Relaxed crystal structures

Zn2Ti3O8 (P63mc), relaxed in r2SCAN:
{"group": "P6_3mc", "cell": {"a": 5.916, "c": 9.337}, "sites": [["Zn", "2b", "1/3", "2/3", 0], ["Zn", "2b", "1/3", "2/3", 0.388], ["Ti", "6c", 0.1624, 0.8376, 0.6741], ["O", "2a", 0, 0, 0.0665], ["O", "2b", "1/3", "2/3", 0.7851], ["O", "6c", 0.1622, 0.8378, 0.2737], ["O", "6c", 0.4824, 0.5176, 0.5518]]}

Mg2Sn3O8 (P63mc), relaxed in r2SCAN:
{"group": "P6_3mc", "cell": {"a": 6.245, "c": 9.33}, "sites": [["Mg", "2b", "1/3", "2/3", 0], ["Mg", "2b", "1/3", "2/3", 0.3733], ["Sn", "6c", 0.1644, 0.8356, 0.6597], ["O", "2a", 0, 0, 0.0455], ["O", "2b", "1/3", "2/3", 0.7798], ["O", "6c", 0.1692, 0.8308, 0.2618], ["O", "6c", 0.4817, 0.5183, 0.5326]]}

Zn2Zr3O8 (P63mc), relaxed in r2SCAN:
{"group": "P6_3mc", "cell": {"a": 6.374, "c": 9.281}, "sites": [["Zn", "2b", "1/3", "2/3", 0], ["Zn", "2b", "1/3", "2/3", 0.3673], ["Zr", "6c", 0.1638, 0.8362, 0.6642], ["O", "2a", 0, 0, 0.0561], ["O", "2b", "1/3", "2/3", 0.781], ["O", "6c", 0.1674, 0.8326, 0.267], ["O", "6c", 0.4851, 0.5149, 0.5366]]}

Mg2Ti3O8 (P63mc), relaxed in r2SCAN:
{"group": "P6_3mc", "cell": {"a": 5.915, "c": 9.341}, "sites": [["Mg", "2b", "1/3", "2/3", 0], ["Mg", "2b", "1/3", "2/3", 0.3931], ["Ti", "6c", 0.1628, 0.8372, 0.6726], ["O", "2a", 0, 0, 0.0649], ["O", "2b", "1/3", "2/3", 0.7856], ["O", "6c", 0.1634, 0.8366, 0.2713], ["O", "6c", 0.4811, 0.5189, 0.5503]]}

Cd2Ti3O8 (P63mc), relaxed in r2SCAN:
{"group": "P6_3mc", "cell": {"a": 6.032, "c": 10.216}, "sites": [["Cd", "2b", "1/3", "2/3", 0], ["Cd", "2b", "1/3", "2/3", 0.4009], ["Ti", "6c", 0.1622, 0.8378, 0.6848], ["O", "2a", 0, 0, 0.0852], ["O", "2b", "1/3", "2/3", 0.7865], ["O", "6c", 0.1562, 0.8438, 0.2766], ["O", "6c", 0.4775, 0.5225, 0.5772]]}

Zn2Sn3O8 (P63mc), relaxed in r2SCAN:
{"group": "P6_3mc", "cell": {"a": 6.249, "c": 9.31}, "sites": [["Zn", "2b", "1/3", "2/3", 0], ["Zn", "2b", "1/3", "2/3", 0.3648], ["Sn", "6c", 0.1641, 0.8359, 0.6609], ["O", "2a", 0, 0, 0.0473], ["O", "2b", "1/3", "2/3", 0.7789], ["O", "6c", 0.1661, 0.8339, 0.267], ["O", "6c", 0.484, 0.516, 0.5357]]}
